Relaxed structures from a DFT study of interstitial Al at the Si core of the basal 90° Shockley partial in SiC (P63mc)

They can include metastable forms and reference structures, such as a clean host or a free molecule. Learned potentials proposed many of the starting structures, and made any amorphous part.

The defect in the dipole's cell (AlC448Si448, charge +3), relaxed in r2SCAN:
897
Lattice="19.5527 -20.1928 -1.5565 17.7566 20.1928 1.5522 0 0 12.3107" pbc="T T T"
Si 8.973 -2.385 -0.185
C 8.889 -5.502 -0.063
C 17.583 -17.964 -0.012
Si 19.379 -17.34 -0.008
C 19.457 -15.448 -0.01
Si 15.947 -14.79 -0.01
Si 21.248 -14.825 -0.011
C 15.971 -12.903 -0.01
C 21.284 -12.921 -0.014
Si 14.209 -12.267 -0.012
Si 19.514 -12.289 -0.012
Si 24.854 -12.316 -0.021
C 14.204 -10.399 -0.013
C 19.52 -10.396 -0.013
C 24.865 -10.399 -0.016
Si 12.429 -9.785 -0.014
Si 17.741 -9.766 -0.012
Si 23.082 -9.764 -0.014
Si 28.435 -9.772 -0.019
C 12.41 -7.914 -0.019
C 17.718 -7.873 -0.011
C 23.074 -7.848 -0.012
C 28.444 -7.833 -0.013
Si 8.882 -7.349 -0.035
Si 14.168 -7.28 -0.013
Si 19.484 -7.246 -0.012
Si 24.854 -7.218 -0.015
Si 30.242 -7.222 -0.023
C 14.127 -5.405 -0.01
C 19.431 -5.353 -0.011
C 24.826 -5.294 -0.012
C 30.267 -5.298 -0.029
Si 10.642 -4.885 -0.02
Si 5.41 -4.811 -0.022
Si 15.868 -4.748 -0.008
Si 21.188 -4.716 -0.016
Si 26.615 -4.658 0.009
Si 32.095 -4.698 -0.016
C 10.652 -3.055 -0.01
C 5.492 -2.925 -0.019
C 15.77 -2.857 -0.002
C 21.073 -2.815 -0.022
C 32.175 -2.786 -0.02
Si 13.982 -2.253 0.002
Si 3.793 -2.237 0.011
Si 19.246 -2.2 -0.012
Si 24.629 -2.129 -0.006
Si 30.408 -2.115 -0.049
C 13.782 -0.366 0.026
C 19.052 -0.314 -0.007
C 36.014 -0.304 -0.004
C 26.574 -2.709 0.067
C 4.056 -0.345 0.072
Si 5.935 0.243 0.123
Si 11.986 0.23 0.07
Si 27.189 0.535 0.348
Si 9.404 0.204 1.201
Si 24.972 0.595 1.319
C 8.072 -3.027 1.362
C 8.967 2.096 1.412
C 20.235 -17.979 1.534
C 22.121 -15.466 1.529
C 16.81 -15.43 1.529
Si 23.922 -14.854 1.521
Si 18.592 -14.806 1.528
C 13.329 -12.873 1.53
C 18.624 -12.911 1.527
C 23.954 -12.939 1.52
Si 16.86 -12.278 1.527
Si 22.179 -12.299 1.525
C 11.549 -10.406 1.527
C 16.859 -10.397 1.526
C 22.19 -10.395 1.525
C 27.54 -10.409 1.52
Si 9.772 -9.801 1.524
Si 15.084 -9.773 1.527
Si 20.405 -9.768 1.527
Si 25.76 -9.766 1.522
C 9.764 -7.94 1.511
C 15.061 -7.892 1.525
C 20.387 -7.865 1.528
C 25.762 -7.832 1.526
Si 11.528 -7.321 1.526
Si 16.82 -7.257 1.528
Si 22.158 -7.241 1.526
Si 27.552 -7.21 1.53
C 6.256 -5.455 1.515
C 11.507 -5.462 1.529
C 16.768 -5.372 1.53
C 22.109 -5.34 1.526
C 27.561 -5.263 1.538
Si 8.029 -4.874 1.457
Si 13.238 -4.785 1.529
Si 18.517 -4.73 1.529
Si 23.872 -4.712 1.514
Si 29.412 -4.694 1.526
C 2.891 -2.871 1.541
C 13.165 -2.896 1.54
C 18.406 -2.834 1.53
C 23.741 -2.804 1.506
C 29.511 -2.784 1.525
Si 6.373 -2.357 1.525
Si 11.392 -2.31 1.525
Si 16.598 -2.217 1.539
Si 21.892 -2.183 1.519
Si 27.756 -2.235 1.489
Si 33.133 -2.176 1.526
C 21.692 -0.296 1.523
C 33.363 -0.282 1.503
Si 19.87 0.334 1.536
Si 35.176 0.339 1.526
Si 29.955 0.409 1.548
C 14.379 2.178 1.549
C 19.721 2.221 1.54
Si 5.185 2.796 1.544
Si 10.751 2.756 1.514
Si 16.146 2.824 1.544
Si 21.453 2.876 1.532
Si 31.877 2.903 1.549
C 5.25 4.697 1.535
C 10.687 4.66 1.529
C 16.066 4.713 1.541
C 21.395 4.751 1.544
C 31.922 4.782 1.547
Si 7.058 5.304 1.507
Si 12.467 5.314 1.538
Si 17.832 5.358 1.541
Si 23.139 5.417 1.549
Si 28.43 5.474 1.549
C 7.078 7.229 1.525
C 12.444 7.226 1.539
C 17.798 7.251 1.542
C 23.118 7.286 1.547
C 28.426 7.328 1.544
Si 10.655 7.849 1.536
Si 16.011 7.87 1.542
Si 21.338 7.894 1.544
Si 26.651 7.926 1.549
C 10.659 9.771 1.539
C 16.007 9.764 1.543
C 21.328 9.767 1.542
C 26.643 9.78 1.539
Si 14.231 10.399 1.542
Si 19.557 10.398 1.543
Si 24.866 10.389 1.54
C 14.253 12.308 1.545
C 19.572 12.287 1.544
C 24.865 12.253 1.535
Si 16.045 12.927 1.545
Si 21.348 12.901 1.541
C 16.099 14.823 1.548
C 21.39 14.781 1.543
Si 17.898 15.449 1.549
C 11.154 -0.42 1.591
C 1.347 -0.317 1.552
C 16.388 -0.331 1.556
Si 3.157 0.303 1.568
Si 14.561 0.286 1.581
C 3.355 2.194 1.551
C 30.083 2.291 1.571
C 24.911 2.405 1.55
Si 26.671 3.013 1.605
C 26.666 4.85 1.577
C 18.008 17.346 1.556
Si 16.266 17.994 1.552
C 6.746 -0.522 1.758
C 28.124 -0.257 1.788
C 8.277 -0.526 2.471
Al 26.397 -0.692 2.802
Si 8.807 -2.356 2.905
Si 8.881 -7.336 3.046
C 8.877 -5.478 3.02
Si 10.616 -4.829 3.049
C 24.435 -0.266 3.007
C 30.831 -0.249 3.03
Si 22.487 0.379 3.048
Si 7.942 2.717 2.971
C 7.955 4.642 3.025
C 17.58 -17.962 3.069
Si 19.377 -17.339 3.071
C 19.455 -15.447 3.068
Si 15.962 -14.772 3.07
Si 21.246 -14.823 3.066
C 15.98 -12.893 3.068
C 21.283 -12.92 3.064
Si 14.213 -12.268 3.071
Si 19.512 -12.289 3.066
Si 24.856 -12.318 3.057
C 14.207 -10.4 3.068
C 19.519 -10.397 3.066
C 24.867 -10.4 3.062
Si 12.432 -9.789 3.065
Si 17.74 -9.768 3.067
Si 23.083 -9.765 3.064
Si 28.435 -9.771 3.062
C 12.416 -7.924 3.06
C 17.716 -7.875 3.067
C 23.074 -7.846 3.065
C 28.443 -7.831 3.07
Si 14.17 -7.281 3.063
Si 19.482 -7.248 3.067
Si 24.855 -7.219 3.064
Si 30.243 -7.223 3.074
C 14.13 -5.406 3.063
C 19.429 -5.355 3.069
C 24.825 -5.281 3.063
C 30.27 -5.295 3.083
Si 5.411 -4.816 3.065
Si 15.868 -4.747 3.069
Si 21.186 -4.721 3.067
Si 26.617 -4.668 3.062
Si 32.104 -4.706 3.074
C 5.497 -2.939 3.072
C 10.574 -2.936 3.055
C 15.766 -2.853 3.076
C 21.069 -2.821 3.067
C 32.193 -2.805 3.082
C 26.586 -2.658 3.058
Si 3.788 -2.247 3.08
Si 13.973 -2.247 3.084
Si 19.241 -2.202 3.071
Si 24.509 -2.238 3.056
Si 30.446 -2.117 3.078
C 13.696 -0.365 3.138
C 3.974 -0.349 3.11
C 19.041 -0.316 3.07
C 36.004 -0.302 3.077
Si 5.768 0.24 3.146
Si 0.513 0.322 3.095
Si 17.232 0.314 3.084
Si 32.594 0.367 3.055
C 6.07 2.131 3.067
C 11.661 2.121 3.085
C 17.067 2.205 3.08
C 22.352 2.247 3.079
C 32.719 2.258 3.082
Si 2.493 2.83 3.093
Si 13.448 2.783 3.088
Si 18.814 2.849 3.077
Si 34.502 2.877 3.079
Si 24.054 2.953 3.1
Si 29.318 3.052 3.099
C 13.376 4.681 3.079
C 18.739 4.731 3.079
C 24.029 4.806 3.101
C 29.31 4.878 3.088
Si 9.758 5.276 3.063
Si 15.153 5.336 3.081
Si 20.493 5.38 3.082
Si 25.78 5.46 3.109
Si 31.087 5.457 3.086
C 9.758 7.208 3.073
C 15.122 7.239 3.081
C 20.463 7.263 3.082
C 25.769 7.316 3.092
Si 7.979 7.856 3.067
Si 13.333 7.858 3.08
Si 18.68 7.881 3.081
Si 23.991 7.913 3.086
Si 29.313 7.929 3.084
C 13.333 9.766 3.081
C 18.672 9.766 3.081
C 23.983 9.773 3.08
Si 11.556 10.411 3.079
Si 16.899 10.399 3.081
Si 22.209 10.395 3.081
C 11.571 12.34 3.082
C 16.92 12.297 3.083
C 22.217 12.272 3.08
Si 13.373 12.944 3.082
Si 18.702 12.918 3.083
Si 23.99 12.872 3.073
C 18.755 14.808 3.086
C 13.416 14.85 3.083
Si 20.543 15.428 3.084
Si 15.232 15.464 3.086
C 15.333 17.365 3.089
Si 18.917 17.98 3.095
Si 11.815 0.22 3.187
C 27.551 2.428 3.163
Si 28.058 0.733 3.582
Si 8.339 0.213 4.293
C 8.058 -3.006 4.496
Si 30.096 0.561 4.527
C 8.796 2.082 4.502
C 20.234 -17.978 4.609
C 22.121 -15.464 4.604
C 16.809 -15.432 4.609
Si 23.922 -14.852 4.596
Si 18.591 -14.807 4.609
C 13.323 -12.885 4.608
C 18.624 -12.912 4.607
C 23.954 -12.938 4.596
Si 16.86 -12.278 4.609
Si 22.179 -12.299 4.602
C 11.549 -10.407 4.605
C 16.859 -10.396 4.607
C 22.19 -10.395 4.603
C 27.539 -10.41 4.597
Si 9.773 -9.802 4.6
Si 15.084 -9.771 4.606
Si 20.406 -9.767 4.605
Si 25.76 -9.764 4.601
C 9.764 -7.943 4.584
C 15.06 -7.889 4.604
C 20.389 -7.864 4.605
C 25.76 -7.829 4.604
Si 11.526 -7.319 4.59
Si 16.819 -7.257 4.606
Si 22.161 -7.238 4.606
Si 27.544 -7.196 4.607
C 6.257 -5.461 4.597
C 11.505 -5.457 4.582
C 16.768 -5.372 4.608
C 22.115 -5.335 4.606
C 27.532 -5.229 4.615
Si 8.02 -4.866 4.556
Si 13.244 -4.796 4.603
Si 18.516 -4.73 4.609
Si 23.884 -4.707 4.618
Si 29.355 -4.629 4.608
C 2.893 -2.865 4.621
C 13.179 -2.917 4.612
C 18.405 -2.835 4.612
C 23.771 -2.792 4.627
C 29.355 -2.634 4.608
Si 11.411 -2.363 4.625
Si 6.377 -2.298 4.608
Si 16.599 -2.217 4.616
Si 21.901 -2.182 4.61
Si 33.146 -2.176 4.614
C 1.362 -0.317 4.642
C 16.401 -0.331 4.622
C 21.69 -0.298 4.579
C 33.368 -0.281 4.613
Si 14.587 0.288 4.639
Si 19.867 0.334 4.601
Si 35.176 0.341 4.621
C 3.37 2.189 4.635
C 14.395 2.181 4.622
C 19.716 2.221 4.615
C 24.955 2.303 4.632
C 30.168 2.411 4.632
Si 10.681 2.684 4.598
Si 5.205 2.781 4.627
Si 16.154 2.827 4.62
Si 21.448 2.876 4.622
Si 31.925 2.958 4.626
C 10.654 4.62 4.609
C 5.257 4.687 4.615
C 16.07 4.715 4.618
C 21.392 4.752 4.62
C 31.949 4.819 4.623
Si 7.065 5.291 4.587
Si 12.45 5.294 4.615
Si 17.834 5.36 4.619
Si 23.133 5.428 4.629
Si 28.43 5.467 4.639
C 7.081 7.221 4.603
C 12.436 7.215 4.616
C 17.799 7.252 4.62
C 23.114 7.293 4.625
C 28.426 7.324 4.626
Si 10.653 7.849 4.613
Si 16.012 7.871 4.619
Si 21.336 7.897 4.622
Si 26.651 7.926 4.629
C 10.658 9.772 4.617
C 16.008 9.765 4.62
C 21.327 9.769 4.62
C 26.643 9.778 4.617
Si 14.231 10.401 4.619
Si 19.556 10.399 4.62
Si 24.867 10.391 4.618
C 14.253 12.311 4.621
C 19.571 12.287 4.622
C 24.866 12.257 4.612
Si 16.045 12.928 4.622
Si 21.347 12.9 4.62
C 16.099 14.824 4.625
C 21.389 14.78 4.621
Si 17.898 15.451 4.626
C 18.007 17.349 4.633
Si 16.263 17.994 4.631
Si 27.465 -2.123 4.724
C 6.594 -0.402 4.688
C 26.903 -0.224 4.732
Si 3.185 0.298 4.668
Si 25.06 0.45 4.67
Si 26.669 3.011 4.692
C 26.661 4.849 4.654
C 11.023 -0.533 4.835
C 9.482 -0.554 5.513
Si 8.973 -2.385 5.97
C 17.585 -17.964 6.147
Si 19.38 -17.34 6.149
C 19.458 -15.448 6.147
Si 15.946 -14.79 6.147
Si 21.248 -14.824 6.145
C 15.971 -12.903 6.145
C 21.284 -12.921 6.142
Si 14.209 -12.269 6.146
Si 19.514 -12.289 6.144
Si 24.854 -12.316 6.134
C 14.204 -10.4 6.144
C 19.52 -10.396 6.144
C 24.865 -10.399 6.139
Si 12.429 -9.785 6.143
Si 17.741 -9.766 6.145
Si 23.082 -9.763 6.142
Si 28.434 -9.769 6.136
C 12.41 -7.915 6.137
C 17.718 -7.873 6.145
C 23.075 -7.847 6.144
C 28.442 -7.829 6.141
Si 8.882 -7.349 6.121
Si 14.168 -7.28 6.144
Si 19.484 -7.247 6.145
Si 24.855 -7.214 6.147
Si 30.24 -7.217 6.136
C 8.889 -5.503 6.092
C 14.127 -5.405 6.146
C 19.431 -5.354 6.146
C 30.264 -5.29 6.133
Si 10.642 -4.885 6.136
Si 5.41 -4.811 6.134
Si 15.868 -4.749 6.148
Si 21.188 -4.717 6.148
Si 32.094 -4.697 6.143
C 10.652 -3.055 6.146
C 5.492 -2.925 6.136
C 21.072 -2.816 6.148
C 32.172 -2.787 6.14
Si 30.403 -2.115 6.144
C 24.218 -0.272 6.113
C 30.669 -0.222 6.108
Si 22.463 0.357 6.135
Si 32.537 0.378 6.142
C 11.687 2.122 6.141
Si 7.953 2.721 6.09
C 7.958 4.645 6.125
Si 9.759 5.28 6.143
Si 7.978 7.856 6.145
C 24.828 -5.289 6.151
Si 26.615 -4.636 6.186
C 15.769 -2.857 6.155
C 26.563 -2.68 6.241
Si 13.981 -2.253 6.157
Si 3.793 -2.237 6.166
Si 19.245 -2.2 6.151
Si 24.632 -2.128 6.176
C 13.781 -0.366 6.181
C 4.056 -0.345 6.227
C 19.051 -0.314 6.151
C 36.015 -0.303 6.154
Si 11.986 0.229 6.225
Si 0.508 0.324 6.17
Si 17.227 0.313 6.165
C 6.1 2.141 6.183
C 17.064 2.204 6.161
C 22.344 2.246 6.151
C 32.71 2.26 6.163
C 27.522 2.35 6.221
Si 2.491 2.834 6.168
Si 13.46 2.795 6.152
Si 18.814 2.846 6.159
Si 34.498 2.874 6.164
Si 24.051 2.955 6.167
Si 29.284 2.963 6.188
C 13.381 4.689 6.154
C 18.739 4.729 6.158
C 24.026 4.809 6.161
C 29.295 4.824 6.172
Si 15.156 5.339 6.155
Si 20.493 5.379 6.161
Si 31.072 5.436 6.164
Si 25.778 5.46 6.187
C 9.759 7.21 6.15
C 15.123 7.24 6.157
C 20.463 7.263 6.16
C 25.768 7.316 6.17
Si 13.334 7.857 6.154
Si 18.68 7.881 6.159
Si 23.991 7.913 6.164
Si 29.313 7.93 6.163
C 13.335 9.764 6.156
C 18.672 9.765 6.159
C 23.983 9.773 6.157
Si 11.558 10.407 6.157
Si 16.899 10.399 6.159
Si 22.209 10.395 6.158
C 11.577 12.329 6.161
C 16.919 12.297 6.161
C 22.217 12.271 6.157
Si 13.376 12.942 6.163
Si 18.702 12.919 6.161
Si 23.991 12.869 6.153
C 13.422 14.846 6.167
C 18.755 14.809 6.164
Si 20.543 15.431 6.163
Si 15.235 15.463 6.166
C 15.341 17.363 6.171
Si 18.919 17.98 6.175
Si 5.934 0.243 6.278
Si 27.161 0.555 6.549
Si 9.404 0.204 7.356
C 8.072 -3.027 7.518
Si 8.029 -4.874 7.612
Si 25.065 0.539 7.565
C 8.967 2.096 7.567
C 20.235 -17.98 7.691
C 22.121 -15.466 7.685
C 16.807 -15.432 7.685
Si 23.922 -14.854 7.676
Si 18.589 -14.807 7.684
C 13.326 -12.881 7.685
C 18.623 -12.912 7.683
C 23.954 -12.939 7.675
Si 16.858 -12.279 7.683
Si 22.179 -12.299 7.68
C 11.548 -10.409 7.683
C 16.859 -10.398 7.683
C 22.19 -10.395 7.681
C 27.54 -10.409 7.675
Si 9.772 -9.802 7.68
Si 15.084 -9.774 7.683
Si 20.407 -9.766 7.683
Si 25.761 -9.764 7.678
C 9.764 -7.941 7.667
C 15.061 -7.893 7.681
C 20.389 -7.863 7.683
C 25.762 -7.834 7.682
Si 11.527 -7.321 7.681
Si 16.82 -7.257 7.684
Si 22.162 -7.235 7.683
Si 27.549 -7.2 7.686
C 6.257 -5.455 7.671
C 11.507 -5.463 7.684
C 16.768 -5.372 7.686
C 22.115 -5.333 7.684
C 27.557 -5.268 7.695
Si 13.238 -4.785 7.684
Si 18.517 -4.73 7.686
Si 23.884 -4.688 7.689
Si 29.39 -4.665 7.686
C 2.891 -2.871 7.697
C 13.165 -2.896 7.696
C 18.405 -2.835 7.689
C 23.773 -2.786 7.689
C 29.458 -2.759 7.688
Si 6.373 -2.357 7.681
Si 11.392 -2.31 7.68
Si 16.598 -2.217 7.696
Si 21.924 -2.18 7.688
Si 33.133 -2.177 7.687
C 11.154 -0.42 7.747
C 1.347 -0.317 7.708
C 16.387 -0.331 7.711
C 21.686 -0.296 7.684
C 33.371 -0.282 7.669
Si 3.157 0.303 7.724
Si 14.561 0.286 7.737
Si 19.877 0.331 7.695
Si 35.178 0.339 7.686
Si 29.94 0.404 7.694
C 3.356 2.194 7.707
C 14.379 2.178 7.704
C 19.721 2.221 7.695
C 30.087 2.29 7.72
C 24.913 2.384 7.705
Si 5.185 2.796 7.699
Si 10.75 2.757 7.669
Si 16.146 2.824 7.7
Si 21.456 2.873 7.696
Si 31.87 2.902 7.706
C 5.25 4.697 7.69
C 10.687 4.66 7.685
C 16.066 4.713 7.696
C 21.394 4.751 7.7
C 26.667 4.847 7.729
C 31.923 4.782 7.701
Si 7.058 5.305 7.663
Si 12.467 5.315 7.693
Si 17.832 5.358 7.697
Si 23.139 5.414 7.709
Si 28.429 5.468 7.708
C 7.078 7.229 7.68
C 12.443 7.227 7.694
C 17.797 7.251 7.697
C 23.118 7.285 7.703
C 28.426 7.325 7.7
Si 10.655 7.849 7.691
Si 16.011 7.87 7.697
Si 21.338 7.893 7.7
Si 26.651 7.925 7.706
C 10.658 9.772 7.695
C 16.007 9.764 7.698
C 21.328 9.766 7.697
C 26.643 9.779 7.695
Si 14.231 10.399 7.698
Si 19.557 10.398 7.698
Si 24.866 10.389 7.696
C 14.253 12.308 7.701
C 19.572 12.287 7.699
C 24.865 12.252 7.69
Si 16.045 12.927 7.701
Si 21.348 12.901 7.697
C 16.099 14.823 7.704
C 21.39 14.781 7.698
Si 17.898 15.449 7.705
C 18.009 17.346 7.711
Si 16.267 17.994 7.709
Si 27.673 -2.098 7.769
Si 26.663 3.003 7.763
C 6.746 -0.522 7.913
C 28.157 -0.239 7.884
C 8.277 -0.526 8.627
Si 8.807 -2.356 9.061
C 24.411 -0.244 9.148
Si 7.942 2.717 9.126
C 17.576 -17.964 9.224
Si 19.374 -17.34 9.226
C 19.454 -15.448 9.223
Si 15.954 -14.779 9.224
Si 21.245 -14.824 9.221
C 15.976 -12.897 9.224
C 21.282 -12.921 9.219
Si 14.21 -12.273 9.225
Si 19.512 -12.289 9.221
Si 24.856 -12.318 9.212
C 14.206 -10.404 9.223
C 19.519 -10.396 9.222
C 24.867 -10.401 9.216
Si 12.432 -9.79 9.22
Si 17.74 -9.767 9.222
Si 23.083 -9.763 9.219
Si 28.435 -9.77 9.216
C 12.416 -7.925 9.215
C 17.717 -7.875 9.222
C 23.075 -7.847 9.221
C 28.444 -7.834 9.223
Si 8.881 -7.336 9.201
Si 14.17 -7.282 9.218
Si 19.484 -7.246 9.222
Si 24.856 -7.212 9.22
Si 30.239 -7.216 9.227
C 8.877 -5.478 9.175
C 14.13 -5.406 9.219
C 19.431 -5.354 9.224
C 24.831 -5.292 9.22
C 30.265 -5.292 9.235
Si 5.411 -4.816 9.22
Si 10.616 -4.829 9.204
Si 15.867 -4.747 9.225
Si 21.19 -4.715 9.222
Si 32.097 -4.703 9.228
Si 26.62 -4.635 9.223
C 5.497 -2.939 9.228
C 10.574 -2.936 9.211
C 15.765 -2.853 9.231
C 21.075 -2.82 9.222
C 32.187 -2.804 9.234
C 26.572 -2.693 9.223
Si 3.788 -2.247 9.236
Si 13.972 -2.247 9.239
Si 19.249 -2.201 9.226
Si 24.68 -2.128 9.194
Si 30.427 -2.116 9.225
C 19.038 -0.317 9.224
C 36.004 -0.302 9.236
C 30.821 -0.249 9.181
Si 17.234 0.313 9.238
Si 22.537 0.365 9.199
Si 32.573 0.364 9.214
C 6.07 2.131 9.222
C 11.661 2.12 9.24
C 17.067 2.205 9.235
C 22.352 2.247 9.234
C 32.712 2.255 9.238
Si 2.493 2.83 9.249
Si 13.448 2.783 9.244
Si 18.814 2.848 9.232
Si 34.494 2.874 9.236
C 7.955 4.642 9.18
C 13.376 4.681 9.234
C 18.739 4.731 9.235
C 29.301 4.851 9.242
Si 9.758 5.276 9.219
Si 15.153 5.336 9.236
Si 20.493 5.38 9.237
Si 31.075 5.442 9.24
C 9.758 7.207 9.229
C 15.122 7.239 9.236
C 20.462 7.263 9.237
C 25.77 7.311 9.248
Si 7.979 7.857 9.223
Si 13.332 7.858 9.235
Si 18.68 7.881 9.236
Si 23.993 7.911 9.241
Si 29.312 7.925 9.24
C 13.332 9.766 9.236
C 18.672 9.766 9.236
C 23.983 9.772 9.235
Si 11.555 10.413 9.234
Si 16.899 10.399 9.237
Si 22.21 10.394 9.236
C 11.57 12.342 9.237
C 16.92 12.297 9.239
C 22.217 12.271 9.235
Si 13.372 12.945 9.238
Si 18.702 12.918 9.239
Si 23.99 12.872 9.229
C 13.415 14.849 9.24
C 18.756 14.808 9.242
Si 20.543 15.428 9.24
Si 15.231 15.464 9.242
C 15.334 17.364 9.245
C 13.696 -0.365 9.294
C 3.974 -0.349 9.266
Si 5.768 0.24 9.301
Si 11.815 0.22 9.342
Si 0.513 0.322 9.252
C 27.527 2.375 9.307
Si 24.062 2.938 9.254
Si 29.282 3.007 9.254
C 24.03 4.801 9.256
Si 25.781 5.452 9.264
Si 18.918 17.979 9.251
Si 27.878 0.57 9.601
Si 8.339 0.213 10.448
Si 29.974 0.542 10.632
C 9.764 -7.943 10.739
Si 11.526 -7.319 10.744
C 11.505 -5.457 10.737
Si 8.02 -4.866 10.711
C 8.058 -3.006 10.651
C 23.808 -2.771 10.748
C 21.681 -0.297 10.724
Si 25.112 0.394 10.733
C 8.796 2.082 10.657
Si 7.065 5.291 10.742
C 20.233 -17.978 10.764
C 22.121 -15.464 10.759
C 16.805 -15.434 10.763
Si 23.922 -14.852 10.751
Si 18.589 -14.808 10.763
C 13.321 -12.889 10.765
C 18.623 -12.913 10.761
C 23.954 -12.939 10.751
Si 16.859 -12.279 10.762
Si 22.179 -12.299 10.756
C 11.549 -10.408 10.759
C 16.859 -10.397 10.762
C 22.19 -10.396 10.758
C 27.539 -10.411 10.752
Si 9.773 -9.803 10.754
Si 15.084 -9.772 10.76
Si 20.407 -9.765 10.76
Si 25.761 -9.765 10.755
C 15.06 -7.89 10.759
C 20.391 -7.861 10.761
C 25.761 -7.834 10.759
Si 16.819 -7.257 10.761
Si 22.165 -7.232 10.759
Si 27.546 -7.197 10.761
C 6.257 -5.461 10.752
C 16.767 -5.371 10.763
C 22.122 -5.327 10.76
C 27.537 -5.253 10.77
Si 13.244 -4.796 10.758
Si 18.517 -4.73 10.762
Si 23.895 -4.683 10.752
Si 29.346 -4.622 10.758
C 2.894 -2.865 10.777
C 13.179 -2.917 10.767
C 18.404 -2.835 10.764
C 29.341 -2.635 10.759
Si 11.411 -2.363 10.781
Si 6.377 -2.298 10.764
Si 16.6 -2.217 10.769
Si 21.933 -2.178 10.75
Si 33.143 -2.176 10.762
Si 27.396 -2.082 10.803
C 6.594 -0.402 10.843
C 1.363 -0.317 10.798
C 16.401 -0.331 10.777
C 33.358 -0.282 10.769
Si 3.185 0.298 10.823
Si 14.587 0.288 10.794
Si 19.872 0.331 10.75
Si 35.168 0.34 10.777
C 3.37 2.189 10.79
C 14.395 2.181 10.777
C 19.716 2.22 10.769
C 24.956 2.285 10.787
C 30.139 2.387 10.784
Si 10.681 2.684 10.753
Si 5.205 2.781 10.783
Si 16.154 2.827 10.774
Si 21.45 2.873 10.766
Si 31.898 2.942 10.777
Si 26.664 2.981 10.828
C 10.654 4.62 10.764
C 5.257 4.687 10.77
C 16.07 4.715 10.774
C 21.392 4.752 10.775
C 26.664 4.831 10.809
C 31.94 4.808 10.777
Si 12.45 5.294 10.77
Si 17.834 5.36 10.774
Si 23.133 5.427 10.779
Si 28.428 5.454 10.789
C 7.081 7.221 10.758
C 12.436 7.215 10.772
C 17.799 7.252 10.775
C 23.114 7.293 10.779
C 28.426 7.316 10.781
Si 10.653 7.849 10.768
Si 16.012 7.87 10.774
Si 21.336 7.896 10.776
Si 26.652 7.922 10.783
C 10.658 9.771 10.771
C 16.008 9.765 10.775
C 21.327 9.768 10.775
C 26.643 9.776 10.772
Si 14.231 10.401 10.774
Si 19.556 10.399 10.776
Si 24.868 10.39 10.773
C 14.253 12.31 10.776
C 19.572 12.287 10.777
C 24.867 12.256 10.767
Si 16.045 12.928 10.777
Si 21.347 12.9 10.775
C 16.099 14.824 10.78
C 21.39 14.779 10.777
Si 17.898 15.45 10.781
C 18.008 17.349 10.788
Si 16.263 17.994 10.786
C 11.023 -0.533 10.99
C 26.888 -0.246 10.961
C 9.482 -0.554 11.668
C 24.209 -0.269 12.226
Si 7.953 2.721 12.245
C 30.619 -0.219 12.252
Si 0.507 0.323 12.324
Si 17.228 0.313 12.319
Si 22.455 0.357 12.263
Si 32.51 0.378 12.287
C 6.1 2.14 12.338
C 11.687 2.122 12.296
C 17.064 2.204 12.316
C 22.343 2.248 12.304
C 32.699 2.258 12.315
Si 2.49 2.833 12.323
Si 13.46 2.795 12.307
Si 18.814 2.846 12.31
Si 34.491 2.872 12.316
Si 24.05 2.96 12.293
Si 29.276 2.952 12.335
C 7.958 4.645 12.28
C 13.381 4.688 12.31
C 18.739 4.729 12.313
C 24.026 4.811 12.314
C 29.291 4.816 12.33
Si 9.759 5.28 12.298
Si 15.156 5.339 12.311
Si 20.493 5.379 12.314
Si 31.068 5.43 12.318
Si 25.781 5.455 12.336
C 9.759 7.21 12.306
C 15.124 7.24 12.312
C 20.463 7.263 12.315
C 25.769 7.312 12.324
Si 7.979 7.856 12.3
Si 13.334 7.857 12.309
Si 18.68 7.881 12.314
Si 23.992 7.911 12.318
Si 29.312 7.928 12.316
C 13.335 9.764 12.311
C 18.672 9.765 12.315
C 23.983 9.772 12.313
Si 11.558 10.407 12.311
Si 16.899 10.399 12.314
Si 22.21 10.394 12.313
C 11.577 12.328 12.313
C 16.919 12.297 12.316
C 22.217 12.271 12.313
Si 13.375 12.942 12.317
Si 18.702 12.919 12.316
Si 23.991 12.869 12.308
C 13.421 14.846 12.32
C 18.755 14.809 12.319
Si 20.543 15.431 12.318
Si 15.234 15.463 12.32
C 15.34 17.364 12.324
Si 18.919 17.98 12.33
C 27.508 2.339 12.395
